Relaxed crystal structures

CsTaSe3 (P63/mmc), relaxed in r2SCAN:
{"group": "P6_3/mmc", "cell": {"a": 7.675, "c": 6.091}, "sites": [["Cs", "2c", "1/3", "2/3", 0.25], ["Ta", "2a", 0, 0, 0], ["Se", "6h", 0.8429, 0.6858, 0.25]]}

BaPtSe3 (P63/mmc), relaxed in r2SCAN:
{"group": "P6_3/mmc", "cell": {"a": 6.95, "c": 6.454}, "sites": [["Ba", "2c", "1/3", "2/3", 0.25], ["Pt", "2a", 0, 0, 0], ["Se", "6h", 0.8387, 0.6774, 0.25]]}

RbWTe3 (P63/mmc), relaxed in r2SCAN:
{"group": "P6_3/mmc", "cell": {"a": 7.877, "c": 6.39}, "sites": [["Rb", "2c", "1/3", "2/3", 0.25], ["W", "2a", 0, 0, 0], ["Te", "6h", 0.8362, 0.6724, 0.25]]}

CsHgCl3 (P63/mmc), relaxed in r2SCAN:
{"group": "P6_3/mmc", "cell": {"a": 7.409, "c": 6.611}, "sites": [["Cs", "2c", "1/3", "2/3", 0.25], ["Hg", "2a", 0, 0, 0], ["Cl", "6h", 0.8342, 0.6684, 0.25]]}

RbHgCl3 (P63/mmc), relaxed in r2SCAN:
{"group": "P6_3/mmc", "cell": {"a": 7.247, "c": 6.597}, "sites": [["Rb", "2c", "1/3", "2/3", 0.25], ["Hg", "2a", 0, 0, 0], ["Cl", "6h", 0.8311, 0.6622, 0.25]]}

RbHfCl3 (P63/mmc), relaxed in r2SCAN:
{"group": "P6_3/mmc", "cell": {"a": 7.533, "c": 5.498}, "sites": [["Rb", "2c", "1/3", "2/3", 0.25], ["Hf", "2a", 0, 0, 0], ["Cl", "6h", 0.8284, 0.6568, 0.25]]}
